Relaxed point defects in Mg4ZnSe5 (R3m)

Each is one defect in a periodic cell, named by the atoms that it adds and removes. Nearby atoms may have rearranged, and its site needn't be the most stable one. Unless it was free, the lattice is the bulk crystal's, which may come from another functional.

Bi in place of one Se atom (BiMg28Se34Zn7, charge +1), loosely relaxed in r2SCAN+rVV10:
70
Lattice="-8.2926 -7.1816 0 2.0732 -10.7724 0 0 -2.3939 16.9885" pbc="T T T"
Mg -4.254 -14.406 0.016
Mg -6.302 -10.813 0.026
Mg -2.201 -10.863 0.062
Se -4.227 -4.818 0.825
Se -6.317 -15.639 0.873
Se -0.085 -12.057 0.851
Se -6.278 -8.406 0.856
Se -2.177 -8.442 0.861
Se -0.083 -4.848 0.885
Se -4.293 -12.055 1.061
Mg -6.362 -15.962 3.395
Mg -0.132 -12.092 3.39
Mg -6.267 -8.44 3.402
Mg -2.196 -8.402 3.401
Mg -4.358 -4.831 3.357
Mg -0.396 -4.653 3.402
Mg -4.045 -11.92 3.591
Se -0.225 -9.751 4.266
Se -6.292 -6.091 4.339
Se -2.332 -6.016 4.256
Se -0.075 -2.333 4.32
Se -2.134 -13.29 4.395
Se -4.233 -9.582 4.4
Bi -6.783 -13.479 4.709
Zn 0.02 -9.633 6.683
Zn -2.097 -5.91 6.671
Zn -4.117 -16.737 6.773
Zn -1.91 -13.15 6.839
Zn -4.052 -9.444 6.842
Zn 0.065 -2.333 6.761
Zn -5.538 -12.761 6.902
Se 0.124 -7.118 7.115
Se -6.191 -17.907 7.53
Se -2.024 -10.752 7.54
Se -1.939 -3.582 7.539
Se -4.086 -7.089 7.561
Se -3.918 -14.373 7.662
Se -6.108 -10.557 7.671
Mg 0.154 -7.095 9.912
Mg -6.178 -17.925 10.113
Mg -1.993 -10.743 10.111
Mg -4.072 -7.128 10.129
Mg -1.999 -3.567 10.12
Mg -4.039 -14.329 10.223
Mg -6.128 -10.677 10.231
Se -1.922 -8.303 10.837
Se -6.172 -15.513 10.938
Se 0.091 -4.776 10.935
Se -1.974 -15.534 11.044
Se 0.058 -11.956 11
Se -4.061 -11.919 11.026
Se -6.156 -8.279 11.028
Mg -2.044 -8.385 13.431
Mg -6.256 -15.56 13.52
Mg 0.014 -4.82 13.515
Mg -2.08 -15.574 13.595
Mg -4.146 -11.973 13.588
Mg -0.029 -12.004 13.57
Mg -6.235 -8.35 13.584
Se -4.128 -9.551 14.369
Se -0.021 -9.596 14.408
Se -2.061 -6.02 14.375
Se -0.007 -2.428 14.397
Se -4.188 -16.731 14.454
Se -6.219 -13.186 14.454
Se -2.102 -13.194 14.494
Mg -4.211 -9.604 16.923
Mg -2.134 -6.055 16.916
Mg -0.086 -2.465 16.947
Mg -0.098 -9.64 16.972

Bi in place of one Se atom (BiMg28Se34Zn7, charge +3), loosely relaxed in r2SCAN+rVV10:
70
Lattice="-8.2926 -7.1816 0 2.0732 -10.7724 0 0 -2.3939 16.9885" pbc="T T T"
Se -6.276 -15.49 0.814
Se -4.221 -11.955 0.769
Se -0.077 -11.945 0.944
Se -2.149 -8.372 0.858
Se -6.284 -8.267 0.904
Se -4.16 -4.747 0.851
Se -0.012 -4.748 0.881
Mg -6.355 -15.983 3.211
Mg -3.833 -11.643 3.16
Mg -4.253 -4.745 3.346
Mg -0.541 -4.413 3.27
Mg -6.31 -8.268 3.415
Mg -2.203 -8.27 3.369
Mg -0.167 -11.883 3.475
Se -4.267 -9.495 4.317
Se -0.16 -9.483 4.348
Se -2.226 -5.927 4.344
Se -2.294 -13.174 4.427
Se -0.102 -2.202 4.361
Se -4.243 -16.562 4.458
Zn -4.687 -14.158 5.571
Bi -6.995 -12.754 5.793
Zn -3.999 -9.683 6.742
Zn 0.035 -9.634 6.786
Zn -2.191 -6.003 6.818
Zn 0.058 -2.288 6.833
Zn -1.828 -13.218 6.94
Zn -4.011 -16.921 6.994
Se -6.167 -10.776 7.458
Se -1.983 -10.842 7.544
Se -0.057 -7.204 7.476
Se -1.882 -3.649 7.545
Se -6.181 -17.91 7.576
Se -4.077 -7.366 7.575
Se -3.747 -14.571 7.71
Mg -6.197 -10.852 10.14
Mg -2.025 -10.787 10.147
Mg -2.052 -3.62 10.148
Mg -6.202 -17.981 10.178
Mg -4.111 -7.232 10.176
Mg 0.075 -7.168 10.164
Mg -4.113 -14.386 10.267
Se -6.199 -8.447 10.923
Se -1.999 -8.389 10.938
Se -6.194 -15.587 10.994
Se -2.025 -15.614 10.989
Se -4.105 -11.973 10.962
Se 0.024 -12.005 10.969
Se 0.024 -4.802 10.975
Mg -2.066 -15.571 13.541
Mg -4.148 -11.95 13.533
Mg -0.006 -11.96 13.53
Mg -6.235 -8.397 13.505
Mg -2.065 -8.369 13.515
Mg 0.002 -4.775 13.539
Mg -6.231 -15.542 13.57
Se -4.151 -16.772 14.368
Se -2.077 -13.169 14.375
Se -6.219 -13.14 14.418
Se -4.147 -9.556 14.381
Se -0.011 -9.569 14.41
Se -2.061 -5.981 14.401
Se -0.016 -2.388 14.41
Mg -4.155 -16.762 16.888
Mg -2.107 -13.143 16.889
Mg 1.979 -13.134 16.932
Mg -6.276 -13.042 16.945
Mg -4.194 -9.532 16.911
Mg -0.106 -9.539 16.933
Mg -2.097 -5.932 16.917

Bi in place of one Se atom (BiMg28Se34Zn7, charge +2, atomic moments summing to 0.5 μB), relaxed in r2SCAN+rVV10:
70
Lattice="-8.2926 -7.1816 0 2.0732 -10.7724 0 0 -2.3939 16.9885" pbc="T T T"
Se -4.181 -4.749 0.836
Se -6.261 -15.497 0.853
Se -4.222 -11.958 0.852
Se -0.073 -11.94 0.888
Se -2.135 -8.356 0.856
Se -6.27 -8.297 0.89
Se -0.018 -4.754 0.918
Mg -6.31 -15.671 3.326
Mg -4.165 -11.875 3.335
Mg -4.175 -4.752 3.342
Mg -0.132 -11.858 3.409
Mg -6.324 -8.287 3.411
Mg -2.198 -8.346 3.381
Mg -0.287 -4.583 3.409
Se -4.28 -9.552 4.291
Se -0.096 -9.475 4.324
Se -2.195 -5.978 4.322
Se -0.118 -2.227 4.323
Se -4.195 -16.589 4.414
Se -2.226 -13.169 4.399
Zn -4.548 -14.134 5.425
Bi -6.886 -12.792 5.814
Zn -4.023 -9.613 6.726
Zn -0.025 -9.648 6.774
Zn -2.175 -6.01 6.782
Zn 0.049 -2.264 6.78
Zn -4.052 -16.906 6.944
Zn -1.823 -13.221 6.922
Se -2.032 -10.849 7.532
Se -6.16 -10.631 7.472
Se -0.151 -7.288 7.502
Se -1.876 -3.647 7.531
Se -6.214 -17.899 7.557
Se -4.098 -7.308 7.566
Se -3.765 -14.558 7.663
Mg -6.214 -17.97 10.15
Mg -6.204 -10.813 10.1
Mg -2.042 -10.783 10.127
Mg 0.036 -7.18 10.116
Mg -2.046 -3.615 10.125
Mg -4.12 -14.377 10.221
Mg -4.121 -7.213 10.16
Se -6.21 -8.416 10.944
Se -6.207 -15.572 10.975
Se -2.031 -15.592 10.994
Se -4.125 -11.968 10.959
Se 0.013 -11.998 10.974
Se -2.027 -8.392 10.961
Se 0.03 -4.804 10.965
Mg -6.237 -15.541 13.546
Mg -4.158 -11.954 13.529
Mg -0.017 -11.966 13.542
Mg -6.239 -8.384 13.517
Mg -2.068 -8.372 13.528
Mg 0.002 -4.775 13.533
Mg -2.061 -15.565 13.553
Se -4.157 -16.757 14.378
Se -2.094 -13.166 14.406
Se -6.224 -13.148 14.427
Se -4.154 -9.558 14.386
Se -0.007 -9.571 14.423
Se -2.057 -5.983 14.42
Se -0.016 -2.386 14.422
Mg -4.175 -16.734 16.908
Mg -2.133 -13.137 16.941
Mg -4.19 -9.539 16.924
Mg -6.275 -13.086 16.967
Mg 2.001 -13.132 16.961
Mg -0.074 -9.533 16.96
Mg -2.092 -5.95 16.956

Bi in place of one Se atom (BiMg28Se34Zn7, atomic moments summing to 0.7 μB), relaxed in r2SCAN+rVV10:
70
Lattice="-8.2926 -7.1816 0 2.0732 -10.7724 0 0 -2.3939 16.9885" pbc="T T T"
Mg -6.252 -10.771 0.003
Mg -4.175 -7.176 0.023
Mg -0.045 -7.164 0.003
Se -6.237 -15.59 0.76
Se -4.133 -11.96 0.791
Se -0.09 -4.744 0.795
Se -0.026 -11.946 0.896
Se -6.24 -8.386 0.902
Se -2.099 -8.37 0.907
Se -4.187 -4.776 0.899
Mg -6.082 -15.709 3.28
Mg -3.932 -12.041 3.323
Mg -0.319 -4.642 3.336
Mg 0.041 -11.851 3.466
Mg -6.17 -8.457 3.463
Mg -2.087 -8.384 3.47
Mg -4.2 -4.781 3.465
Se -1.942 -13.176 4.339
Bi -6.359 -13.085 4.32
Se -4.119 -9.685 4.32
Se 0.059 -9.459 4.322
Se -6.181 -6.067 4.346
Se -2.187 -6.013 4.347
Se -0.013 -2.323 4.332
Zn -4.121 -16.744 6.808
Zn -2.033 -13.162 6.797
Zn -4.134 -9.582 6.782
Zn 0.039 -9.54 6.788
Zn -2.06 -5.978 6.799
Zn 0.028 -2.384 6.787
Zn -6.19 -13.147 6.91
Se -6.194 -17.941 7.536
Se -2.035 -10.765 7.515
Se -4.125 -7.199 7.537
Se -2.03 -3.591 7.54
Se -4.08 -14.37 7.574
Se -6.195 -10.72 7.602
Se -0.016 -7.188 7.601
Mg -6.203 -17.94 10.103
Mg -4.121 -14.365 10.127
Mg -2.058 -10.772 10.086
Mg -6.202 -10.748 10.148
Mg -4.13 -7.188 10.103
Mg -0.008 -7.193 10.147
Mg -2.045 -3.586 10.103
Se -6.205 -15.554 10.996
Se -2.042 -15.563 10.971
Se -4.126 -11.966 10.989
Se 0.018 -11.962 10.968
Se -6.207 -8.355 11.005
Se -2.077 -8.398 11.01
Se 0.019 -4.79 10.987
Mg -2.081 -15.546 13.516
Mg -4.153 -11.966 13.546
Mg 0.006 -11.959 13.523
Mg -0.006 -4.806 13.534
Mg -6.233 -15.559 13.551
Mg -6.221 -8.379 13.554
Mg -2.093 -8.389 13.562
Se -4.144 -16.751 14.395
Se -6.223 -13.166 14.43
Se -2.064 -13.155 14.398
Se -0.012 -9.578 14.429
Se -2.098 -5.98 14.397
Se -0.005 -2.413 14.395
Se -4.16 -9.582 14.455
Mg -4.161 -16.755 16.939
Mg -2.068 -13.128 16.946
Mg -2.159 -5.941 16.94
Mg -0.017 -2.44 16.94

Bi in place of one Se atom (BiMg64Se79Zn16, charge -1), relaxed in r2SCAN+rVV10:
160
Lattice="-16.5852 0 0 -8.2926 -14.3632 0 -8.2926 4.7877 16.9885" pbc="T T T"
Mg -20.729 -14.349 0.016
Mg -22.806 -10.77 0.015
Mg -18.651 -10.765 0.014
Mg -14.524 -10.769 0.017
Mg -10.382 -10.778 0.016
Mg -16.581 -7.19 0.014
Mg -18.647 -3.601 0.016
Mg -14.509 -3.591 0.015
Mg -16.586 0 0.012
Mg -4.149 -0.002 0.015
Se -16.589 -12.043 0.783
Se -18.718 -8.339 0.783
Se -14.448 -8.344 0.785
Se -20.733 -11.959 0.899
Se -12.449 -11.975 0.899
Se -8.299 -11.968 0.893
Se -10.361 -8.374 0.874
Se -6.235 -8.367 0.873
Se -16.574 -4.791 0.898
Se -12.42 -4.779 0.873
Se -8.292 -4.788 0.877
Se -4.152 -4.786 0.874
Se -14.508 -1.192 0.894
Se -10.364 -1.204 0.874
Se -6.222 -1.217 0.872
Se -2.072 -1.202 0.893
Mg -16.592 -12.157 3.373
Mg -22.855 -8.361 3.442
Mg -10.336 -8.378 3.444
Mg -18.814 -8.284 3.374
Mg -14.349 -8.29 3.375
Mg -20.747 -4.765 3.444
Mg -12.398 -4.754 3.443
Mg -8.293 -4.79 3.443
Mg -6.209 -1.252 3.442
Mg -10.38 -1.226 3.443
Mg -24.89 -11.977 3.462
Mg -12.482 -11.968 3.471
Mg -20.71 -11.935 3.471
Mg -16.566 -4.821 3.471
Mg -18.648 -1.203 3.463
Mg -14.513 -1.184 3.463
Bi -16.583 -9.578 4.145
Se -24.883 -9.587 4.322
Se -20.826 -9.551 4.324
Se -12.352 -9.582 4.326
Se -22.811 -5.972 4.315
Se -10.351 -5.986 4.314
Se -18.693 -5.909 4.323
Se -14.445 -5.914 4.324
Se -20.72 -2.395 4.325
Se -16.575 -2.401 4.313
Se -12.446 -2.384 4.323
Se -8.301 -2.408 4.312
Se -10.416 1.124 4.323
Se -6.194 1.102 4.322
Se -18.673 1.193 4.31
Se -14.51 1.211 4.312
Zn -16.583 -9.573 6.709
Zn -24.884 -9.58 6.77
Zn -20.719 -9.569 6.768
Zn -12.451 -9.602 6.77
Zn -22.789 -5.973 6.769
Zn -18.623 -5.977 6.767
Zn -14.518 -5.987 6.768
Zn -10.37 -5.995 6.768
Zn -20.719 -2.386 6.773
Zn -16.573 -2.388 6.761
Zn -12.449 -2.377 6.771
Zn -8.308 -2.381 6.765
Zn -18.675 1.197 6.758
Zn -14.521 1.216 6.76
Zn -10.386 1.222 6.766
Zn -6.232 1.209 6.765
Se -26.945 -10.781 7.529
Se -22.811 -10.762 7.527
Se -24.869 -7.179 7.519
Se -20.719 -7.167 7.52
Se -12.436 -7.193 7.521
Se -22.809 -3.577 7.518
Se -18.648 -3.577 7.528
Se -14.507 -3.585 7.529
Se -10.375 -3.595 7.519
Se -20.738 -0.002 7.527
Se -16.591 0.007 7.501
Se -12.457 0.007 7.528
Se -8.309 0.004 7.521
Se -18.7 -10.786 7.57
Se -14.48 -10.8 7.573
Se -16.573 -7.139 7.573
Mg -26.956 -10.774 10.089
Mg -22.796 -10.771 10.087
Mg -18.674 -10.777 10.105
Mg -14.499 -10.782 10.108
Mg -24.876 -7.182 10.087
Mg -20.721 -7.182 10.082
Mg -16.582 -7.165 10.107
Mg -12.445 -7.189 10.082
Mg -22.805 -3.588 10.087
Mg -18.654 -3.594 10.088
Mg -14.516 -3.597 10.088
Mg -10.368 -3.592 10.087
Mg -20.736 0.007 10.088
Mg -16.585 0.001 10.06
Mg -12.439 0.007 10.089
Mg -8.297 0.01 10.083
Se -18.653 -1.191 10.949
Se -14.519 -1.195 10.95
Se -16.582 2.389 10.948
Se -26.951 -8.377 10.969
Se -22.798 -8.374 10.969
Se -18.656 -8.376 10.99
Se -14.51 -8.381 10.99
Se -24.878 -4.787 10.974
Se -20.732 -4.787 10.97
Se -16.586 -4.773 11.005
Se -12.44 -4.794 10.968
Se -22.81 -1.192 10.968
Se -10.366 -1.196 10.97
Se -20.719 2.388 11.005
Se -12.45 2.387 11.005
Se -8.296 2.395 10.99
Mg -26.954 -8.375 13.533
Mg -22.798 -8.374 13.532
Mg -18.659 -8.379 13.547
Mg -14.511 -8.378 13.548
Mg -24.878 -4.788 13.542
Mg -20.734 -4.792 13.534
Mg -12.44 -4.796 13.531
Mg -22.81 -1.192 13.531
Mg -18.646 -1.186 13.502
Mg -14.527 -1.192 13.504
Mg -10.361 -1.196 13.533
Mg -16.581 2.379 13.502
Mg -8.292 2.393 13.548
Mg -16.589 -4.789 13.557
Mg -20.731 2.398 13.557
Mg -12.436 2.392 13.557
Se -29.022 -9.57 14.439
Se -24.875 -9.597 14.366
Se -20.732 -9.575 14.438
Se -16.585 -9.575 14.437
Se -26.954 -5.986 14.421
Se -22.803 -5.986 14.423
Se -18.664 -5.986 14.438
Se -14.512 -5.985 14.438
Se -24.876 -2.39 14.421
Se -20.714 -2.381 14.367
Se -16.589 -2.386 14.415
Se -12.458 -2.385 14.366
Se -22.804 1.197 14.437
Se -18.649 1.197 14.414
Se -14.517 1.19 14.415
Se -10.362 1.193 14.439
Mg -20.692 -2.368 16.923
Mg -12.48 -2.373 16.922
Mg -16.583 4.74 16.921
Mg -16.593 -2.39 16.975
Mg -18.65 1.201 16.974
Mg -14.512 1.187 16.974
